Relaxed point defects in InLi13O28Nb14 (R3)

Each is one defect in a periodic cell, named by the atoms that it adds and removes. Nearby atoms may have rearranged, and its site needn't be the most stable one. Unless it was free, the lattice is the bulk crystal's, which may come from another functional.

One interstitial H atom (HIn3Li39Nb42O84, charge +1), loosely relaxed in r2SCAN:
169
Lattice="-3.8585 -2.2277 -10.9203 -11.5754 6.683 0 0 13.3661 0" pbc="T T T"
In -7.72 4.455 -10.901
In -11.575 11.139 -10.903
In -3.848 11.129 -10.891
Li -4.385 0.705 -10.829
Li -7.068 1.495 -10.832
Li -9.971 2.526 -10.822
Li -12.638 3.442 -10.797
Li -4.923 3.452 -10.838
Li -10.6 5.384 -10.814
Li -13.19 6.5 -10.826
Li -5.493 6.492 -10.817
Li -8.253 7.379 -10.839
Li -10.924 8.185 -10.832
Li -13.839 9.223 -10.837
Li -6.131 9.218 -10.835
Li -8.786 10.133 -10.842
Li -14.458 12.042 -10.817
Li -6.758 12.055 -10.823
Li -9.337 13.175 -10.83
Li -12.099 14.053 -10.822
Li -14.784 14.858 -10.785
O -5.518 1.917 -9.46
O -11.018 3.816 -9.457
O -14.337 7.626 -9.459
O -6.622 7.629 -9.459
O -9.379 8.6 -9.458
O -14.873 10.501 -9.458
O -7.155 10.499 -9.461
O -10.482 14.312 -9.456
O -5.03 -0.876 -9.388
O -8.31 2.754 -9.381
O -13.673 4.789 -9.375
O -5.951 4.794 -9.382
O -8.898 5.814 -9.379
O -11.578 6.681 -9.434
O -3.858 6.684 -9.437
O -12.166 9.44 -9.381
O -4.445 9.442 -9.379
O -9.81 11.476 -9.382
O -12.754 12.5 -9.38
O -7.718 13.365 -9.438
O -13.237 15.285 -9.449
Nb -3.308 -0.631 -8.078
Nb -6.077 0.34 -8.062
Nb -3.861 2.227 -8.096
Nb -6.61 3.179 -8.082
Nb -9.377 4.132 -8.079
Nb -12.1 5.09 -8.053
Nb -4.383 5.09 -8.057
Nb -7.167 6.051 -8.08
Nb -9.937 7.025 -8.056
Nb -12.693 7.932 -8.057
Nb -4.976 7.931 -8.055
Nb -7.72 8.91 -8.096
Nb -10.469 9.863 -8.081
Nb -13.234 10.816 -8.08
Nb -5.518 10.815 -8.079
Nb -8.241 11.774 -8.059
Nb -11.025 12.735 -8.079
Nb -13.795 13.707 -8.052
Nb -8.834 14.612 -8.056
Nb -11.577 15.591 -8.089
Nb -14.328 16.544 -8.07
O -2.778 0.95 -6.739
O -5.509 1.926 -6.743
O -8.271 2.86 -6.739
O -11.011 3.804 -6.732
O -3.295 3.803 -6.741
O -6.062 4.771 -6.74
O -8.822 5.731 -6.736
O -11.577 6.683 -6.712
O -3.862 6.682 -6.716
O -6.637 7.632 -6.739
O -9.367 8.612 -6.738
O -12.13 9.544 -6.739
O -4.416 9.544 -6.736
O -7.153 10.487 -6.741
O -9.918 11.455 -6.74
O -12.679 12.413 -6.738
O -4.964 12.414 -6.742
O -7.716 13.365 -6.72
O -10.492 14.315 -6.736
O -13.225 15.293 -6.731
O -13.779 18.139 -6.733
Li -4.417 0.638 -5.461
Li -2.214 2.557 -5.467
Li -4.961 3.499 -5.462
Li -7.717 4.441 -5.476
Li -10.465 5.408 -5.465
Li -2.742 5.407 -5.46
Li -13.255 6.347 -5.474
Li -5.51 6.356 -5.466
Li -8.271 7.337 -5.474
Li -11.014 8.3 -5.474
Li -3.316 8.286 -5.46
Li -6.062 9.235 -5.46
Li -8.816 10.193 -5.462
Li -11.574 11.141 -5.465
Li -3.87 11.14 -5.464
Li -6.602 12.093 -5.46
Li -9.376 13.034 -5.46
Li -12.13 13.989 -5.463
Li -7.166 14.964 -5.463
Li -9.906 15.905 -5.47
Li -12.694 16.872 -5.469
O -3.861 2.231 -4.191
O -6.62 3.186 -4.187
O -9.361 4.133 -4.174
O -1.649 4.142 -4.192
O -4.409 5.074 -4.216
O -7.157 6.046 -4.184
O -9.91 7.024 -4.199
O -2.191 7.006 -4.216
O -12.697 7.978 -4.209
O -4.97 7.97 -4.217
O -7.717 8.914 -4.189
O -10.474 9.87 -4.187
O -2.759 9.872 -4.188
O -5.508 10.825 -4.192
O -8.27 11.761 -4.215
O -11.025 12.724 -4.191
O -3.31 12.728 -4.188
O -6.048 13.693 -4.216
O -8.83 14.655 -4.212
O -11.578 15.586 -4.181
O -12.141 18.448 -4.2
Nb -2.781 0.966 -2.851
Nb -3.301 3.813 -2.853
Nb -6.051 4.765 -2.852
Nb -1.098 5.727 -2.852
Nb -11.63 6.747 -2.895
Nb -3.857 6.683 -2.909
Nb -6.606 7.651 -2.852
Nb -1.662 8.587 -2.852
Nb -12.133 9.575 -2.851
Nb -4.414 9.557 -2.854
Nb -7.158 10.499 -2.854
Nb -9.925 11.453 -2.852
Nb -4.958 12.414 -2.854
Nb -7.715 13.366 -2.91
Nb -10.479 14.304 -2.85
Nb -5.508 15.285 -2.853
H -10.468 5.412 -2.774
Nb -8.737 5.745 -2.838
Nb -9.355 8.618 -2.849
Nb -2.224 11.45 -2.849
Nb -8.263 16.234 -2.845
Nb -11.046 17.108 -2.836
O -1.148 1.329 -1.573
O -4.421 5.041 -1.567
O -2.157 7.008 -1.566
O -9.837 7.053 -1.553
O -4.99 8.001 -1.567
O -8.283 11.729 -1.57
O -0.612 11.703 -1.553
O -6.013 13.695 -1.568
O -8.849 14.676 -1.571
O -3.861 2.23 -1.477
O -1.652 4.143 -1.476
O -7.146 6.051 -1.483
O -7.709 8.92 -1.482
O -10.47 9.871 -1.482
O -2.763 9.865 -1.485
O -5.511 10.825 -1.48
O -11.023 12.726 -1.478
O -3.313 12.729 -1.483
O -11.58 15.579 -1.483
O -6.612 16.547 -1.481
O -9.345 17.48 -1.459

One interstitial H atom (HIn3Li39Nb42O84, charge -1), loosely relaxed in r2SCAN:
169
Lattice="-3.8585 -2.2277 -10.9203 -11.5754 6.683 0 0 13.3661 0" pbc="T T T"
Li -7.062 1.571 -10.872
In -7.819 4.439 -10.919
In -15.425 4.468 -10.907
Li -10.919 8.202 -10.857
Li -13.912 9.259 -10.861
Li -8.766 10.14 -10.86
In -11.587 11.15 -10.909
Li -9.343 13.218 -10.851
Li -4.411 0.718 -10.85
Li -10.01 2.528 -10.769
Li -5.1 3.499 -10.843
Li -5.616 6.397 -10.808
Li -13.194 6.534 -10.85
Li -6.112 9.211 -10.849
Li -14.533 12.057 -10.847
Li -6.758 12.091 -10.839
Li -12.138 14.089 -10.848
Li -14.836 14.85 -10.837
Li -10.569 5.404 -10.673
O -14.344 7.641 -9.458
O -9.383 8.602 -9.456
O -7.162 10.509 -9.468
O -5.046 -0.852 -9.39
O -5.531 1.937 -9.443
O -11.081 3.822 -9.356
O -13.67 4.806 -9.364
O -11.575 6.681 -9.419
O -3.872 6.682 -9.425
O -6.629 7.625 -9.446
O -12.168 9.443 -9.386
O -4.459 9.442 -9.391
O -14.886 10.516 -9.447
O -9.813 11.488 -9.388
O -12.756 12.511 -9.382
O -7.726 13.386 -9.436
O -10.483 14.338 -9.449
O -13.242 15.291 -9.448
O -8.279 2.792 -9.325
O -5.962 4.803 -9.302
O -8.865 5.808 -9.329
Nb -3.317 -0.618 -8.081
Nb -6.084 0.353 -8.056
Nb -3.864 2.239 -8.091
Nb -12.697 7.944 -8.057
Nb -4.981 7.94 -8.054
Nb -7.724 8.917 -8.099
Nb -10.471 9.871 -8.087
Nb -13.236 10.825 -8.083
Nb -5.525 10.825 -8.09
Nb -8.246 11.784 -8.064
Nb -11.028 12.745 -8.084
Nb -13.799 13.713 -8.054
Nb -11.594 15.6 -8.064
Nb -14.337 16.552 -8.078
Nb -6.609 3.193 -8.038
Nb -9.386 4.139 -8.038
Nb -12.119 5.1 -8.02
Nb -4.383 5.101 -8.026
Nb -7.167 6.059 -8.042
Nb -9.935 7.03 -8.042
Nb -8.835 14.631 -8.043
O -2.781 0.96 -6.739
O -5.502 1.927 -6.722
O -8.276 2.862 -6.705
O -11.029 3.81 -6.7
O -3.283 3.807 -6.728
O -6.055 4.784 -6.694
O -8.83 5.745 -6.706
O -11.586 6.705 -6.704
O -3.858 6.699 -6.705
O -6.636 7.656 -6.727
O -9.371 8.627 -6.739
O -12.128 9.555 -6.743
O -4.424 9.558 -6.743
O -7.157 10.497 -6.748
O -9.922 11.462 -6.747
O -12.676 12.417 -6.742
O -4.971 12.422 -6.745
O -7.722 13.367 -6.716
O -10.497 14.312 -6.73
O -13.242 15.297 -6.727
O -13.803 18.151 -6.727
Li -4.411 0.646 -5.455
Li -2.201 2.553 -5.458
Li -2.735 5.411 -5.46
Li -5.52 6.361 -5.45
Li -8.266 7.329 -5.455
Li -11.031 8.29 -5.455
Li -3.311 8.285 -5.463
Li -6.063 9.231 -5.462
Li -8.819 10.184 -5.458
Li -11.572 11.138 -5.463
Li -3.859 11.146 -5.465
Li -6.601 12.092 -5.459
Li -9.379 13.039 -5.456
Li -12.124 13.999 -5.458
Li -4.958 3.505 -5.445
Li -7.71 4.464 -5.447
Li -10.47 5.411 -5.45
Li -13.247 6.368 -5.449
Li -7.169 14.974 -5.447
Li -9.924 15.919 -5.444
Li -12.684 16.869 -5.445
O -2.174 7.006 -4.252
O -3.854 2.221 -4.201
O -6.611 3.182 -4.198
O -9.374 4.126 -4.212
O -1.633 4.131 -4.212
O -4.405 5.073 -4.228
O -7.165 6.045 -4.214
O -9.92 7.018 -4.236
O -12.69 7.968 -4.221
O -4.97 7.969 -4.233
O -7.714 8.913 -4.202
O -10.468 9.869 -4.201
O -2.747 9.879 -4.214
O -5.507 10.831 -4.21
O -8.264 11.759 -4.225
O -11.008 12.723 -4.209
O -3.306 12.732 -4.199
O -6.044 13.693 -4.221
O -8.822 14.647 -4.224
O -11.566 15.596 -4.207
O -12.133 18.448 -4.221
Nb -2.761 0.957 -2.853
Nb -3.291 3.809 -2.872
Nb -6.069 4.771 -2.861
Nb -8.826 5.722 -2.896
Nb -1.08 5.728 -2.877
Nb -11.577 6.685 -2.913
Nb -3.839 6.686 -2.931
Nb -6.621 7.637 -2.858
Nb -9.36 8.601 -2.86
Nb -1.637 8.598 -2.875
Nb -12.12 9.557 -2.857
Nb -4.402 9.563 -2.881
Nb -7.156 10.493 -2.861
Nb -9.92 11.449 -2.859
Nb -2.209 11.453 -2.858
Nb -4.949 12.412 -2.859
Nb -7.71 13.365 -2.914
Nb -10.472 14.322 -2.863
Nb -5.502 15.285 -2.854
Nb -8.266 16.24 -2.861
Nb -11.022 17.176 -2.859
O -1.136 1.318 -1.567
O -4.382 5.028 -1.608
O -7.255 6.022 -1.57
O -9.864 7.003 -1.583
O -2.13 7.011 -1.637
O -4.954 8.03 -1.613
O -8.276 11.724 -1.572
O -0.569 11.723 -1.566
O -6.007 13.693 -1.568
O -8.848 14.683 -1.575
O -3.852 2.23 -1.48
O -1.65 4.141 -1.487
O -7.714 8.916 -1.484
O -10.467 9.867 -1.478
O -2.76 9.862 -1.493
O -5.503 10.821 -1.488
O -11.015 12.732 -1.488
O -3.308 12.728 -1.479
O -11.568 15.586 -1.487
O -6.611 16.552 -1.479
O -9.369 17.504 -1.493
H -5.726 6.338 -0.069
Li -8.767 5.729 -0.013
Li -4.337 9.573 -0.008

One interstitial H atom (HIn3Li39Nb42O84, atomic moments summing to 0.8 μB), loosely relaxed in r2SCAN:
169
Lattice="-3.8585 -2.2277 -10.9203 -11.5754 6.683 0 0 13.3661 0" pbc="T T T"
Li -4.397 0.684 -10.851
Li -4.915 3.429 -10.877
In -7.678 4.569 -10.919
Li -10.632 5.36 -10.864
Li -13.852 9.213 -10.86
Li -6.14 9.215 -10.889
Li -8.778 10.154 -10.853
In -11.574 11.142 -10.905
In -3.866 11.122 -10.905
Li -12.084 14.078 -10.851
Li -7.074 1.554 -10.831
Li -9.953 2.587 -10.837
Li -12.646 3.446 -10.845
Li -13.201 6.487 -10.842
Li -5.437 6.54 -10.78
Li -8.282 7.424 -10.779
Li -10.944 8.181 -10.846
Li -14.46 12.048 -10.845
Li -6.744 12.083 -10.84
Li -9.331 13.208 -10.846
Li -14.769 14.855 -10.839
O -5.523 1.922 -9.451
O -14.339 7.627 -9.46
O -9.366 8.59 -9.451
O -14.881 10.501 -9.46
O -10.477 14.319 -9.463
O -13.239 15.282 -9.455
O -5.036 -0.87 -9.383
O -8.282 2.831 -9.395
O -11.012 3.819 -9.449
O -6.002 4.742 -9.359
O -13.67 4.793 -9.382
O -8.887 5.746 -9.361
O -11.572 6.678 -9.437
O -3.876 6.682 -9.427
O -6.601 7.685 -9.373
O -12.164 9.436 -9.386
O -4.45 9.439 -9.361
O -7.159 10.504 -9.444
O -9.808 11.475 -9.381
O -12.758 12.497 -9.383
O -7.718 13.377 -9.441
Nb -3.309 -0.631 -8.081
Nb -6.079 0.341 -8.059
Nb -3.861 2.226 -8.096
Nb -6.612 3.175 -8.052
Nb -9.379 4.129 -8.053
Nb -12.101 5.089 -8.055
Nb -4.395 5.083 -8.059
Nb -7.167 6.054 -8.052
Nb -9.932 7.012 -8.059
Nb -12.691 7.931 -8.062
Nb -7.718 8.92 -8.068
Nb -10.468 9.86 -8.082
Nb -13.237 10.815 -8.085
Nb -5.519 10.82 -8.071
Nb -8.245 11.781 -8.056
Nb -11.025 12.736 -8.085
Nb -13.798 13.703 -8.056
Nb -8.832 14.628 -8.071
Nb -11.578 15.591 -8.096
Nb -14.326 16.545 -8.074
Nb -4.974 7.94 -8.026
O -2.774 0.951 -6.744
O -5.503 1.918 -6.731
O -8.275 2.852 -6.723
O -11.021 3.797 -6.731
O -3.295 3.804 -6.743
O -6.059 4.769 -6.718
O -8.826 5.731 -6.719
O -11.575 6.684 -6.721
O -3.856 6.67 -6.711
O -6.636 7.637 -6.709
O -9.378 8.608 -6.736
O -12.131 9.544 -6.746
O -4.407 9.553 -6.724
O -7.157 10.502 -6.727
O -9.924 11.458 -6.743
O -12.679 12.411 -6.744
O -4.963 12.418 -6.74
O -7.724 13.374 -6.723
O -10.49 14.315 -6.747
O -13.223 15.288 -6.739
O -13.778 18.141 -6.74
Li -4.411 0.637 -5.454
Li -2.204 2.547 -5.454
Li -2.746 5.402 -5.456
Li -13.237 6.36 -5.462
Li -11.026 8.284 -5.456
Li -11.576 11.134 -5.462
Li -3.862 11.133 -5.459
Li -6.606 12.09 -5.453
Li -9.381 13.036 -5.455
Li -12.126 13.999 -5.453
Li -12.675 16.857 -5.456
Li -4.961 3.496 -5.444
Li -7.719 4.45 -5.44
Li -10.464 5.404 -5.447
Li -5.523 6.344 -5.445
Li -8.27 7.309 -5.445
Li -3.305 8.286 -5.445
Li -6.062 9.229 -5.439
Li -8.824 10.18 -5.448
Li -7.176 14.964 -5.447
Li -9.922 15.904 -5.447
O -3.862 2.23 -4.188
O -6.618 3.18 -4.181
O -9.365 4.129 -4.188
O -1.653 4.126 -4.196
O -4.417 5.064 -4.208
O -7.171 6.028 -4.188
O -9.904 7.002 -4.214
O -2.191 6.998 -4.209
O -12.689 7.967 -4.219
O -4.974 7.957 -4.206
O -7.721 8.907 -4.191
O -10.475 9.863 -4.193
O -2.759 9.856 -4.196
O -5.507 10.809 -4.187
O -8.268 11.753 -4.214
O -11.02 12.72 -4.196
O -3.315 12.734 -4.206
O -6.05 13.685 -4.214
O -8.832 14.644 -4.211
O -11.579 15.582 -4.187
O -12.118 18.441 -4.23
Nb -2.765 0.956 -2.854
Nb -1.091 5.71 -2.861
Nb -11.574 6.681 -2.913
Nb -3.862 6.667 -2.91
Nb -6.633 7.626 -2.856
Nb -9.367 8.594 -2.85
Nb -12.128 9.549 -2.853
Nb -9.925 11.444 -2.852
Nb -2.206 11.46 -2.884
Nb -4.952 12.402 -2.855
Nb -7.716 13.358 -2.905
Nb -11.022 17.169 -2.852
Nb -3.306 3.807 -2.84
Nb -6.07 4.76 -2.836
Nb -8.814 5.718 -2.846
Nb -1.651 8.593 -2.839
Nb -4.408 9.548 -2.839
Nb -7.159 10.486 -2.848
Nb -10.483 14.314 -2.848
Nb -5.507 15.276 -2.846
Nb -8.271 16.232 -2.845
O -1.137 1.309 -1.566
O -2.148 6.942 -1.57
O -9.871 7.006 -1.563
O -5.036 7.946 -1.569
O -8.285 11.716 -1.562
O -0.573 11.725 -1.582
O -6.006 13.684 -1.564
O -8.857 14.672 -1.563
O -3.86 2.222 -1.47
O -1.648 4.132 -1.472
O -4.419 5.059 -1.537
O -7.17 6.041 -1.466
O -7.721 8.903 -1.473
O -10.474 9.861 -1.477
O -2.726 9.943 -1.541
O -5.507 10.814 -1.469
O -11.022 12.716 -1.477
O -3.305 12.727 -1.488
O -11.578 15.588 -1.467
O -6.616 16.538 -1.467
O -9.373 17.497 -1.469
H -3.238 8.451 -0.052
